Relaxed point defects in Si5Se (Cmcm)

Each is one defect in a periodic cell, named by the atoms that it adds and removes. Nearby atoms may have rearranged, and its site needn't be the most stable one. Unless it was free, the lattice is the bulk crystal's, which may come from another functional.

One interstitial Se atom (Se19Si90, charge +2), loosely relaxed in r2SCAN+rVV10:
109
Lattice="11.1873 0 0 0 0 -11.628 5.5937 17.7511 0" pbc="T T T"
Se 5.569 7.235 -11.103
Si 7.469 0.646 -10.653
Si 11.193 0.64 -10.658
Si 3.739 0.66 -10.655
Si 1.864 2.034 -10.668
Si 5.609 2.041 -10.651
Si 9.331 2.035 -10.657
Si 3.592 5.955 -10.666
Si 11.172 6.042 -10.657
Se 9.362 7.536 -10.662
Si 5.596 12.933 -10.655
Si 9.337 12.921 -10.651
Si 13.083 12.925 -10.651
Si 7.478 14.327 -10.65
Si 11.199 14.319 -10.654
Si 14.931 14.339 -10.656
Si 7.629 6.024 -10.61
Se 13.02 7.468 -10.635
Se 4.438 9.371 -10.559
Si 1.855 3.358 -8.722
Si 5.609 3.375 -8.713
Si 9.339 3.357 -8.709
Si 3.726 4.738 -8.686
Si 7.479 4.758 -8.661
Si 11.187 4.763 -8.703
Se 7.479 10.186 -8.711
Se 11.187 10.164 -8.714
Si 9.339 11.616 -8.703
Si 5.71 11.693 -8.663
Si 12.963 11.652 -8.681
Si 7.478 15.678 -8.717
Si 11.2 15.672 -8.722
Si 14.926 15.673 -8.715
Si 5.606 17.059 -8.719
Si 9.34 17.072 -8.725
Si 13.062 17.064 -8.716
Se 3.755 10.329 -8.26
Se 5.6 7.53 -6.934
Si 7.469 0.645 -6.774
Si 11.194 0.638 -6.777
Si 3.744 0.662 -6.785
Si 1.866 2.032 -6.784
Si 5.612 2.045 -6.774
Si 9.333 2.031 -6.771
Si 3.733 6.106 -6.784
Si 7.477 6.123 -6.759
Si 11.193 6.112 -6.779
Se 9.334 7.547 -6.786
Se 13.065 7.534 -6.768
Si 9.346 12.936 -6.764
Si 14.931 14.336 -6.781
Si 7.514 14.373 -6.762
Si 11.187 14.358 -6.773
Si 5.648 13.004 -6.741
Si 13.049 12.97 -6.749
Si 1.866 3.38 -4.855
Se 7.465 10.172 -4.857
Si 5.604 3.386 -4.834
Si 9.331 3.387 -4.845
Si 3.734 4.772 -4.85
Si 7.466 4.784 -4.829
Si 11.194 4.785 -4.845
Se 3.761 10.21 -4.802
Se 11.208 10.186 -4.845
Si 5.651 11.641 -4.839
Si 9.331 11.598 -4.837
Si 13.05 11.619 -4.832
Si 7.499 15.711 -4.837
Si 11.194 15.689 -4.837
Si 14.923 15.67 -4.843
Si 5.602 17.054 -4.845
Si 9.35 17.1 -4.839
Si 13.063 17.064 -4.838
Se 5.587 7.53 -3.048
Si 7.465 0.647 -2.902
Si 11.184 0.636 -2.911
Si 3.742 0.661 -2.893
Si 1.858 2.021 -2.932
Si 5.608 2.048 -2.897
Si 9.326 2.037 -2.915
Si 3.725 6.095 -2.919
Si 7.465 6.121 -2.905
Si 11.191 6.113 -2.908
Se 9.326 7.542 -2.904
Se 13.066 7.532 -2.89
Si 9.348 12.933 -2.906
Si 5.65 13.001 -2.935
Si 13.057 12.966 -2.916
Si 14.936 14.337 -2.905
Si 7.516 14.371 -2.914
Si 11.191 14.353 -2.902
Se 3.772 10.282 -1.316
Si 1.833 3.339 -0.998
Si 5.599 3.38 -0.954
Si 9.325 3.366 -0.972
Si 3.696 4.717 -1.008
Si 7.462 4.778 -0.971
Si 11.179 4.764 -0.988
Se 7.485 10.191 -0.996
Se 11.198 10.152 -0.974
Si 9.354 11.611 -0.971
Si 12.98 11.638 -0.986
Si 5.707 11.686 -1.015
Si 7.478 15.675 -0.959
Si 11.201 15.673 -0.957
Si 14.926 15.672 -0.968
Si 5.607 17.057 -0.968
Si 9.339 17.069 -0.956
Si 13.064 17.064 -0.964

One interstitial Se atom (Se19Si90, charge -2), loosely relaxed in r2SCAN+rVV10:
109
Lattice="11.1873 0 0 0 0 -11.628 5.5937 17.7511 0" pbc="T T T"
Si 5.621 12.872 -10.758
Si 3.713 0.658 -10.658
Si 7.428 0.703 -10.65
Si 11.181 0.661 -10.651
Si 1.856 2.053 -10.661
Si 9.315 2.059 -10.665
Si 3.722 6.128 -10.668
Si 7.465 6.125 -10.669
Si 11.213 6.084 -10.658
Se 9.357 7.516 -10.686
Se 13.049 7.547 -10.668
Se 5.596 7.553 -10.675
Si 13.068 12.98 -10.655
Si 7.463 14.306 -10.682
Si 14.963 14.33 -10.673
Si 5.563 2.079 -10.645
Si 9.387 12.985 -10.649
Si 11.222 14.399 -10.634
Si 1.876 3.388 -8.725
Si 5.575 3.435 -8.727
Si 9.318 3.398 -8.726
Si 3.716 4.818 -8.727
Si 7.46 4.806 -8.729
Si 11.201 4.767 -8.728
Se 3.719 10.212 -8.716
Se 7.43 10.209 -8.718
Se 11.193 10.22 -8.698
Si 5.582 11.649 -8.727
Si 13.057 11.65 -8.715
Si 9.337 11.655 -8.713
Si 7.459 15.629 -8.719
Si 11.221 15.747 -8.722
Si 14.935 15.668 -8.722
Si 5.609 17.057 -8.721
Si 9.308 17.064 -8.723
Si 13.086 17.109 -8.725
Si 3.714 0.655 -6.786
Si 7.428 0.703 -6.799
Si 11.182 0.66 -6.79
Si 1.857 2.051 -6.789
Si 5.564 2.078 -6.808
Si 9.317 2.059 -6.786
Si 3.728 6.126 -6.784
Si 7.466 6.121 -6.786
Si 11.212 6.084 -6.795
Se 9.359 7.511 -6.793
Se 13.05 7.542 -6.781
Se 5.6 7.552 -6.774
Si 9.393 12.984 -6.777
Si 13.068 12.983 -6.779
Si 7.464 14.3 -6.758
Si 14.964 14.331 -6.77
Si 11.222 14.402 -6.809
Si 5.617 12.869 -6.696
Se 7.794 10.216 -5.614
Si 5.585 3.399 -4.856
Si 3.714 4.78 -4.86
Si 7.453 4.792 -4.853
Si 9.42 11.587 -4.913
Si 14.858 15.77 -4.896
Si 12.99 17.126 -4.874
Si 1.856 3.383 -4.849
Si 9.32 3.398 -4.85
Si 11.187 4.785 -4.845
Se 3.671 10.225 -4.844
Se 11.286 10.227 -4.796
Si 13.081 11.673 -4.831
Si 7.436 15.664 -4.833
Si 11.157 15.675 -4.826
Si 5.582 17.085 -4.848
Si 9.297 17.067 -4.85
Si 5.533 11.628 -4.639
Si 3.721 0.655 -2.91
Si 7.444 0.679 -2.911
Si 11.176 0.665 -2.906
Si 1.862 2.047 -2.91
Si 5.578 2.062 -2.914
Si 9.316 2.059 -2.911
Si 3.699 6.078 -2.914
Si 7.444 6.117 -2.913
Si 11.167 6.126 -2.914
Se 5.553 7.507 -2.911
Se 13.042 7.53 -2.911
Se 9.301 7.557 -2.919
Se 6.779 10.542 -2.898
Si 9.161 12.817 -2.894
Si 12.997 13.018 -2.904
Si 5.318 13.198 -2.913
Si 7.364 14.319 -2.901
Si 11.04 14.281 -2.904
Si 14.721 14.576 -2.908
Si 5.52 11.637 -1.183
Si 1.857 3.386 -0.973
Si 5.584 3.398 -0.971
Si 9.318 3.4 -0.973
Si 3.714 4.783 -0.966
Si 7.451 4.793 -0.974
Si 11.187 4.787 -0.982
Se 3.669 10.224 -0.958
Se 11.283 10.226 -0.955
Si 13.075 11.672 -0.975
Si 7.437 15.672 -0.976
Si 11.157 15.673 -0.985
Si 5.579 17.086 -0.964
Si 9.299 17.071 -0.97
Si 12.99 17.124 -0.951
Si 9.409 11.584 -0.877
Si 14.856 15.765 -0.919
Se 7.793 10.183 -0.2

One interstitial Se atom (Se19Si90, charge -1, atomic moments summing to 0.6 μB), relaxed in r2SCAN+rVV10:
109
Lattice="11.1873 0 0 0 0 -11.628 5.5937 17.7511 0" pbc="T T T"
Si 5.612 12.888 -10.752
Si 3.712 0.661 -10.659
Si 7.431 0.698 -10.659
Si 11.177 0.657 -10.655
Si 1.85 2.051 -10.659
Si 9.315 2.059 -10.667
Si 3.725 6.127 -10.662
Si 7.456 6.118 -10.661
Si 11.202 6.095 -10.653
Se 9.341 7.517 -10.662
Se 13.049 7.542 -10.657
Se 5.596 7.553 -10.665
Si 9.399 13.018 -10.65
Si 13.074 12.975 -10.664
Si 7.461 14.316 -10.678
Si 14.956 14.341 -10.674
Si 5.565 2.075 -10.649
Si 11.24 14.412 -10.644
Si 1.868 3.388 -8.722
Si 5.573 3.424 -8.724
Si 9.316 3.391 -8.721
Si 3.713 4.812 -8.724
Si 7.456 4.797 -8.722
Si 11.192 4.773 -8.721
Se 3.751 10.215 -8.726
Se 7.506 10.243 -8.728
Se 11.215 10.237 -8.715
Si 5.59 11.677 -8.727
Si 9.392 11.696 -8.72
Si 13.087 11.653 -8.723
Si 7.457 15.645 -8.722
Si 14.925 15.676 -8.726
Si 11.222 15.75 -8.724
Si 5.601 17.061 -8.721
Si 9.31 17.07 -8.723
Si 13.082 17.117 -8.726
Si 3.713 0.66 -6.786
Si 7.431 0.697 -6.791
Si 11.178 0.657 -6.787
Si 1.851 2.05 -6.786
Si 5.566 2.075 -6.799
Si 9.315 2.059 -6.777
Si 3.727 6.125 -6.781
Si 7.453 6.117 -6.782
Si 11.199 6.097 -6.788
Se 9.337 7.517 -6.79
Se 13.049 7.539 -6.782
Se 5.596 7.555 -6.773
Si 9.398 13.015 -6.785
Si 13.072 12.975 -6.781
Si 7.459 14.314 -6.767
Si 14.953 14.343 -6.779
Si 11.237 14.411 -6.805
Si 5.607 12.891 -6.702
Se 7.663 10.281 -5.64
Si 5.577 3.401 -4.851
Si 3.704 4.781 -4.857
Si 9.404 11.601 -4.935
Si 14.867 15.751 -4.886
Si 13.002 17.116 -4.859
Si 1.847 3.385 -4.849
Si 9.317 3.403 -4.845
Si 7.447 4.792 -4.846
Si 11.18 4.795 -4.84
Se 3.688 10.203 -4.847
Se 11.253 10.207 -4.83
Si 13.075 11.649 -4.842
Si 7.444 15.671 -4.839
Si 11.163 15.676 -4.822
Si 5.584 17.08 -4.845
Si 9.304 17.072 -4.848
Si 5.569 11.596 -4.676
Si 3.72 0.66 -2.909
Si 7.448 0.685 -2.91
Si 11.178 0.667 -2.908
Si 1.858 2.053 -2.908
Si 5.577 2.065 -2.91
Si 9.318 2.065 -2.908
Si 3.681 6.073 -2.908
Si 7.438 6.116 -2.907
Si 11.154 6.131 -2.908
Se 5.54 7.493 -2.904
Se 13.03 7.531 -2.906
Se 9.287 7.566 -2.91
Se 6.829 10.443 -2.884
Si 9.164 12.802 -2.899
Si 13.003 12.99 -2.91
Si 5.383 13.138 -2.914
Si 7.383 14.325 -2.907
Si 11.055 14.271 -2.908
Si 14.763 14.515 -2.915
Si 5.553 11.6 -1.151
Si 1.847 3.387 -0.967
Si 5.577 3.4 -0.967
Si 9.316 3.404 -0.97
Si 3.705 4.782 -0.96
Si 7.446 4.793 -0.97
Si 11.18 4.795 -0.976
Se 3.679 10.199 -0.972
Se 11.258 10.206 -0.963
Si 13.074 11.651 -0.977
Si 7.444 15.674 -0.976
Si 11.164 15.677 -0.996
Si 5.582 17.081 -0.971
Si 9.304 17.073 -0.97
Si 13.005 17.114 -0.964
Si 9.407 11.597 -0.865
Si 14.869 15.746 -0.94
Se 7.682 10.255 -0.169

Se in place of one Si atom (Se19Si89, charge -2), loosely relaxed in r2SCAN+rVV10:
108
Lattice="11.1873 0 0 0 0 -11.628 5.5937 17.7511 0" pbc="T T T"
Se 8.967 7.934 -10.953
Se 13.415 7.927 -10.962
Si 3.748 0.658 -10.661
Si 7.44 0.661 -10.66
Si 11.189 0.66 -10.652
Si 1.882 2.037 -10.657
Si 9.309 2.039 -10.654
Si 5.594 2.083 -10.697
Si 3.695 6.299 -10.724
Si 7.503 6.309 -10.724
Se 5.595 7.565 -10.629
Si 9.318 12.939 -10.634
Si 13.052 12.938 -10.636
Si 5.588 12.979 -10.65
Si 7.464 14.349 -10.642
Si 11.186 14.329 -10.627
Si 14.904 14.354 -10.642
Se 11.216 5.886 -10.52
Si 5.599 3.464 -8.79
Si 3.71 4.846 -8.821
Si 7.487 4.85 -8.824
Si 1.939 3.33 -8.693
Si 9.256 3.335 -8.692
Se 3.745 10.22 -8.657
Se 11.183 10.191 -8.747
Si 9.317 11.618 -8.691
Si 13.051 11.617 -8.693
Si 5.588 11.661 -8.696
Si 7.464 15.695 -8.708
Si 11.187 15.674 -8.694
Si 14.906 15.696 -8.708
Si 5.593 17.078 -8.712
Si 9.335 17.08 -8.712
Si 13.04 17.082 -8.713
Si 11.193 4.559 -8.638
Se 7.435 10.223 -8.646
Se 13.031 7.493 -6.951
Se 9.354 7.493 -6.945
Si 3.767 0.653 -6.768
Si 7.424 0.652 -6.768
Si 11.187 0.655 -6.77
Si 1.891 2.012 -6.758
Si 9.297 2.015 -6.758
Si 5.596 2.098 -6.845
Si 11.193 6.046 -6.799
Si 3.733 6.091 -6.841
Si 7.467 6.089 -6.84
Se 5.601 7.523 -6.769
Si 9.317 12.947 -6.756
Si 13.051 12.945 -6.758
Si 5.59 12.976 -6.763
Si 11.186 14.336 -6.75
Si 7.464 14.357 -6.765
Si 14.905 14.359 -6.766
Si 5.597 3.401 -4.886
Si 3.73 4.793 -4.878
Si 7.465 4.793 -4.876
Se 11.182 10.2 -4.856
Si 1.875 3.379 -4.84
Si 9.318 3.379 -4.837
Si 11.191 4.765 -4.802
Se 3.732 10.2 -4.793
Se 7.447 10.201 -4.777
Si 5.588 11.643 -4.827
Si 9.314 11.623 -4.815
Si 13.052 11.623 -4.817
Si 11.186 15.65 -4.799
Si 7.475 15.703 -4.835
Si 14.9 15.706 -4.835
Si 5.594 17.078 -4.834
Si 9.351 17.073 -4.834
Si 13.021 17.074 -4.833
Se 9.341 7.515 -3.051
Se 13.042 7.513 -3.06
Si 3.744 0.661 -2.903
Si 7.445 0.664 -2.903
Si 11.189 0.666 -2.897
Si 1.877 2.049 -2.896
Si 9.317 2.049 -2.893
Si 5.594 2.076 -2.927
Si 3.733 6.103 -2.932
Si 7.464 6.102 -2.93
Se 5.598 7.536 -2.895
Si 9.31 12.923 -2.865
Si 13.057 12.925 -2.867
Si 5.588 13.001 -2.918
Si 11.183 14.304 -2.864
Si 7.47 14.356 -2.906
Si 14.898 14.358 -2.906
Si 11.19 6.097 -2.846
Si 1.904 3.392 -0.959
Si 5.597 3.439 -1.005
Si 9.292 3.396 -0.955
Si 3.729 4.838 -0.953
Si 5.588 11.71 -0.986
Si 7.464 15.684 -0.958
Si 14.908 15.689 -0.959
Si 5.594 17.073 -0.963
Si 9.333 17.07 -0.966
Si 13.039 17.074 -0.965
Si 11.195 4.714 -0.899
Si 7.465 4.84 -0.95
Se 3.766 10.217 -0.884
Se 7.411 10.213 -0.856
Se 11.181 10.178 -0.948
Si 9.301 11.592 -0.932
Si 13.06 11.594 -0.936
Si 11.186 15.664 -0.943

Se in place of one Si atom (Se19Si89, charge -1, atomic moments summing to 0.6 μB), loosely relaxed in r2SCAN+rVV10:
108
Lattice="11.1873 0 0 0 0 -11.628 5.5937 17.7511 0" pbc="T T T"
Se 13.436 7.877 -10.857
Se 8.951 7.871 -10.845
Si 3.746 0.657 -10.659
Si 7.442 0.656 -10.658
Si 11.188 0.663 -10.653
Si 1.88 2.039 -10.657
Si 9.309 2.039 -10.655
Si 5.594 2.073 -10.681
Si 3.726 6.244 -10.691
Si 7.469 6.242 -10.689
Si 14.909 14.349 -10.651
Se 11.201 6.008 -10.568
Se 5.598 7.546 -10.627
Si 9.32 12.939 -10.645
Si 13.052 12.94 -10.646
Si 5.593 12.969 -10.646
Si 7.464 14.349 -10.649
Si 11.186 14.333 -10.643
Si 5.594 3.433 -8.758
Si 3.72 4.827 -8.782
Si 7.468 4.827 -8.781
Se 11.187 10.191 -8.752
Si 1.917 3.351 -8.706
Si 9.271 3.351 -8.704
Si 11.188 4.625 -8.667
Se 3.746 10.221 -8.692
Se 7.438 10.224 -8.69
Si 9.322 11.618 -8.704
Si 13.052 11.618 -8.706
Si 5.59 11.66 -8.694
Si 7.463 15.689 -8.711
Si 11.187 15.675 -8.707
Si 14.911 15.689 -8.713
Si 5.594 17.076 -8.714
Si 9.331 17.077 -8.714
Si 13.045 17.077 -8.713
Se 9.341 7.511 -6.898
Se 13.038 7.508 -6.908
Si 3.75 0.658 -6.773
Si 7.439 0.656 -6.772
Si 11.187 0.66 -6.773
Si 1.88 2.033 -6.765
Si 9.307 2.034 -6.763
Si 5.595 2.08 -6.819
Si 3.734 6.099 -6.817
Si 7.46 6.098 -6.816
Si 11.189 6.077 -6.799
Se 5.598 7.531 -6.765
Si 9.321 12.944 -6.767
Si 13.051 12.944 -6.768
Si 5.593 12.97 -6.759
Si 11.187 14.339 -6.765
Si 7.465 14.353 -6.769
Si 14.909 14.353 -6.771
Si 5.595 3.401 -4.87
Si 3.729 4.798 -4.859
Si 7.461 4.798 -4.858
Se 11.186 10.196 -4.864
Si 1.872 3.39 -4.838
Si 9.318 3.389 -4.836
Si 11.189 4.777 -4.816
Se 3.73 10.193 -4.828
Se 7.453 10.195 -4.824
Si 5.591 11.627 -4.832
Si 9.32 11.618 -4.83
Si 13.053 11.619 -4.832
Si 7.469 15.696 -4.837
Si 11.186 15.666 -4.821
Si 14.907 15.695 -4.838
Si 5.594 17.077 -4.834
Si 9.338 17.077 -4.836
Si 13.036 17.074 -4.835
Se 9.335 7.525 -2.995
Se 13.044 7.527 -3.004
Si 3.738 0.664 -2.903
Si 7.449 0.664 -2.902
Si 11.187 0.668 -2.896
Si 1.871 2.055 -2.899
Si 5.594 2.068 -2.92
Si 9.318 2.055 -2.896
Si 3.731 6.108 -2.911
Si 7.46 6.107 -2.911
Si 11.191 6.11 -2.862
Se 5.595 7.538 -2.886
Si 9.319 12.933 -2.887
Si 13.053 12.934 -2.888
Si 5.593 12.979 -2.914
Si 11.185 14.323 -2.886
Si 7.469 14.351 -2.905
Si 14.905 14.351 -2.905
Si 1.894 3.393 -0.956
Si 5.593 3.419 -0.992
Si 9.293 3.394 -0.953
Se 11.185 10.182 -0.966
Si 9.318 11.606 -0.952
Si 13.053 11.608 -0.954
Si 5.591 11.681 -0.976
Si 7.464 15.685 -0.962
Si 11.187 15.669 -0.955
Si 14.911 15.686 -0.963
Si 5.594 17.073 -0.963
Si 9.331 17.072 -0.967
Si 13.043 17.072 -0.967
Si 11.188 4.728 -0.922
Si 3.733 4.823 -0.946
Si 7.455 4.823 -0.946
Se 3.754 10.219 -0.943
Se 7.429 10.219 -0.939

Se in place of one Si atom (Se41Si199, charge +2), relaxed in r2SCAN+rVV10:
240
Lattice="0 0 15.504 -18.6455 0 0 -9.3228 -17.7511 0" pbc="T T T"
Si -24.223 -17.107 0.969
Si -20.511 -17.085 0.97
Si -16.778 -17.084 0.97
Si -13.066 -17.11 0.969
Se -9.321 -17.085 0.972
Si -22.371 -15.669 0.97
Si -18.645 -15.682 0.97
Si -14.916 -15.67 0.97
Si -25.997 -15.603 0.968
Si -11.292 -15.605 0.969
Si -24.234 -11.607 0.972
Si -20.509 -11.619 0.971
Si -16.778 -11.619 0.971
Si -13.054 -11.608 0.972
Si -9.321 -11.588 0.974
Se -22.372 -10.187 0.967
Se -18.643 -10.196 0.968
Se -14.914 -10.188 0.968
Se -11.191 -10.182 0.97
Se -7.451 -10.181 0.97
Si -18.646 -4.83 0.967
Si -14.907 -4.814 0.967
Si -11.185 -4.807 0.969
Si -7.461 -4.807 0.969
Si -3.739 -4.816 0.968
Si -16.785 -3.434 0.97
Si -13.049 -3.409 0.969
Si -9.323 -3.406 0.969
Si -5.596 -3.41 0.968
Si -1.861 -3.435 0.969
Si -26.116 -14.321 2.94
Si -22.371 -14.339 2.913
Si -18.645 -14.344 2.909
Si -14.919 -14.34 2.914
Si -11.174 -14.322 2.94
Si -24.23 -12.937 2.906
Si -20.506 -12.942 2.909
Si -16.783 -12.942 2.909
Si -13.059 -12.938 2.907
Si -9.322 -12.912 2.913
Se -20.513 -7.566 2.909
Se -16.78 -7.565 2.909
Se -13.054 -7.557 2.909
Se -9.324 -7.554 2.91
Se -5.594 -7.557 2.91
Si -18.647 -6.15 2.91
Si -14.917 -6.137 2.908
Si -11.188 -6.13 2.909
Si -7.459 -6.13 2.909
Si -3.729 -6.138 2.909
Si -16.744 -2.084 2.897
Si -13.041 -2.071 2.907
Si -9.323 -2.066 2.906
Si -5.605 -2.072 2.907
Si -1.903 -2.085 2.897
Si -14.901 -0.666 2.924
Si -11.184 -0.667 2.911
Si -7.461 -0.667 2.911
Si -3.745 -0.667 2.924
Si -18.647 -0.768 3.051
Si -20.506 -17.079 4.849
Si -16.784 -17.079 4.849
Si -18.645 -15.681 4.848
Si -20.508 -11.619 4.848
Si -16.781 -11.618 4.848
Se -22.376 -10.192 4.833
Se -18.644 -10.192 4.841
Se -14.913 -10.194 4.834
Se -11.19 -10.185 4.84
Se -7.454 -10.185 4.84
Si -18.646 -4.816 4.842
Si -14.914 -4.803 4.841
Si -11.186 -4.803 4.845
Si -7.46 -4.804 4.846
Si -3.732 -4.805 4.842
Si -13.051 -3.405 4.848
Si -9.323 -3.404 4.846
Si -5.595 -3.407 4.848
Si -24.226 -17.077 4.858
Si -13.063 -17.077 4.858
Si -9.322 -17.044 4.881
Si -26.084 -15.681 4.861
Si -22.366 -15.679 4.851
Si -14.924 -15.679 4.85
Si -11.204 -15.681 4.862
Si -24.238 -11.613 4.855
Si -13.05 -11.614 4.856
Si -9.322 -11.598 4.863
Si -16.788 -3.414 4.858
Si -1.858 -3.414 4.859
Si -26.101 -14.329 6.794
Si -22.37 -14.338 6.788
Si -18.645 -14.341 6.786
Si -14.92 -14.339 6.787
Si -11.187 -14.329 6.794
Si -24.232 -12.94 6.79
Si -20.506 -12.941 6.787
Si -16.782 -12.941 6.786
Si -13.056 -12.941 6.791
Si -9.321 -12.935 6.791
Se -20.514 -7.555 6.784
Se -16.779 -7.555 6.782
Se -13.056 -7.553 6.78
Se -9.325 -7.553 6.785
Se -5.593 -7.554 6.781
Si -18.647 -6.139 6.786
Si -14.918 -6.129 6.785
Si -11.189 -6.127 6.784
Si -7.459 -6.127 6.784
Si -3.731 -6.131 6.785
Si -16.776 -2.063 6.787
Si -13.047 -2.064 6.785
Si -9.322 -2.065 6.784
Si -5.598 -2.065 6.785
Si -1.87 -2.063 6.787
Si -18.646 -0.683 6.796
Si -14.912 -0.671 6.79
Si -11.185 -0.668 6.785
Si -7.46 -0.668 6.785
Si -3.734 -0.672 6.79
Si -24.233 -17.075 8.722
Si -20.507 -17.079 8.722
Si -16.783 -17.079 8.722
Si -13.057 -17.076 8.722
Si -9.322 -17.067 8.722
Si -26.098 -15.684 8.721
Si -22.368 -15.682 8.723
Si -18.645 -15.683 8.722
Si -14.921 -15.683 8.722
Si -11.192 -15.685 8.722
Si -24.236 -11.607 8.725
Si -20.506 -11.613 8.723
Si -16.781 -11.614 8.722
Si -13.051 -11.609 8.725
Si -9.321 -11.603 8.726
Se -22.371 -10.186 8.722
Se -18.644 -10.187 8.72
Se -14.915 -10.188 8.722
Se -11.186 -10.184 8.724
Se -7.456 -10.182 8.724
Si -18.647 -4.806 8.719
Si -14.916 -4.801 8.719
Si -11.187 -4.803 8.721
Si -7.459 -4.803 8.721
Si -3.731 -4.802 8.72
Si -16.782 -3.411 8.721
Si -13.051 -3.406 8.72
Si -9.323 -3.405 8.721
Si -5.595 -3.407 8.72
Si -1.865 -3.41 8.721
Si -26.102 -14.33 10.65
Si -11.186 -14.329 10.649
Si -18.646 -0.683 10.647
Si -22.37 -14.338 10.658
Si -18.644 -14.341 10.658
Si -14.919 -14.339 10.657
Si -24.233 -12.94 10.659
Si -20.506 -12.941 10.658
Si -16.782 -12.942 10.658
Si -13.055 -12.941 10.66
Si -9.321 -12.935 10.662
Se -20.514 -7.557 10.66
Se -16.778 -7.556 10.66
Se -13.054 -7.554 10.666
Se -9.324 -7.553 10.664
Se -5.593 -7.555 10.665
Si -18.646 -6.141 10.652
Si -14.916 -6.13 10.654
Si -11.188 -6.127 10.659
Si -7.459 -6.127 10.659
Si -3.73 -6.131 10.654
Si -16.775 -2.063 10.655
Si -13.047 -2.064 10.656
Si -9.322 -2.065 10.658
Si -5.598 -2.065 10.656
Si -1.871 -2.062 10.655
Si -14.911 -0.671 10.654
Si -11.184 -0.668 10.659
Si -7.46 -0.668 10.659
Si -3.734 -0.671 10.654
Si -24.226 -17.078 12.587
Si -20.506 -17.079 12.595
Si -16.783 -17.079 12.595
Si -13.063 -17.076 12.586
Si -9.321 -17.043 12.563
Si -26.083 -15.681 12.582
Si -22.366 -15.679 12.595
Si -18.645 -15.681 12.597
Si -14.923 -15.679 12.594
Si -11.203 -15.681 12.581
Si -24.238 -11.614 12.593
Si -20.507 -11.619 12.596
Si -16.78 -11.619 12.597
Si -13.049 -11.615 12.594
Si -9.321 -11.596 12.588
Se -22.375 -10.194 12.607
Se -18.643 -10.192 12.598
Se -14.91 -10.194 12.608
Se -11.19 -10.185 12.604
Se -7.452 -10.185 12.604
Si -18.646 -4.816 12.595
Si -14.913 -4.804 12.597
Si -11.186 -4.803 12.597
Si -7.46 -4.804 12.597
Si -3.731 -4.805 12.598
Si -16.787 -3.414 12.584
Si -13.05 -3.406 12.593
Si -9.322 -3.404 12.597
Si -5.595 -3.407 12.593
Si -1.857 -3.414 12.584
Si -18.646 -0.768 14.392
Si -26.118 -14.32 14.502
Si -22.371 -14.34 14.532
Si -18.644 -14.344 14.535
Si -14.918 -14.341 14.532
Si -11.171 -14.322 14.502
Si -24.231 -12.939 14.543
Si -20.505 -12.942 14.537
Si -16.782 -12.942 14.537
Si -13.058 -12.941 14.544
Si -9.322 -12.91 14.539
Se -20.512 -7.566 14.535
Se -16.781 -7.565 14.535
Se -13.054 -7.556 14.536
Se -9.324 -7.554 14.536
Se -5.593 -7.557 14.536
Si -18.647 -6.149 14.528
Si -14.918 -6.137 14.531
Si -11.188 -6.13 14.534
Si -7.459 -6.13 14.534
Si -3.728 -6.138 14.531
Si -16.743 -2.085 14.546
Si -13.04 -2.071 14.535
Si -9.322 -2.066 14.536
Si -5.606 -2.072 14.534
Si -1.904 -2.085 14.546
Si -14.9 -0.667 14.52
Si -11.184 -0.667 14.533
Si -7.461 -0.666 14.533
Si -3.747 -0.667 14.518
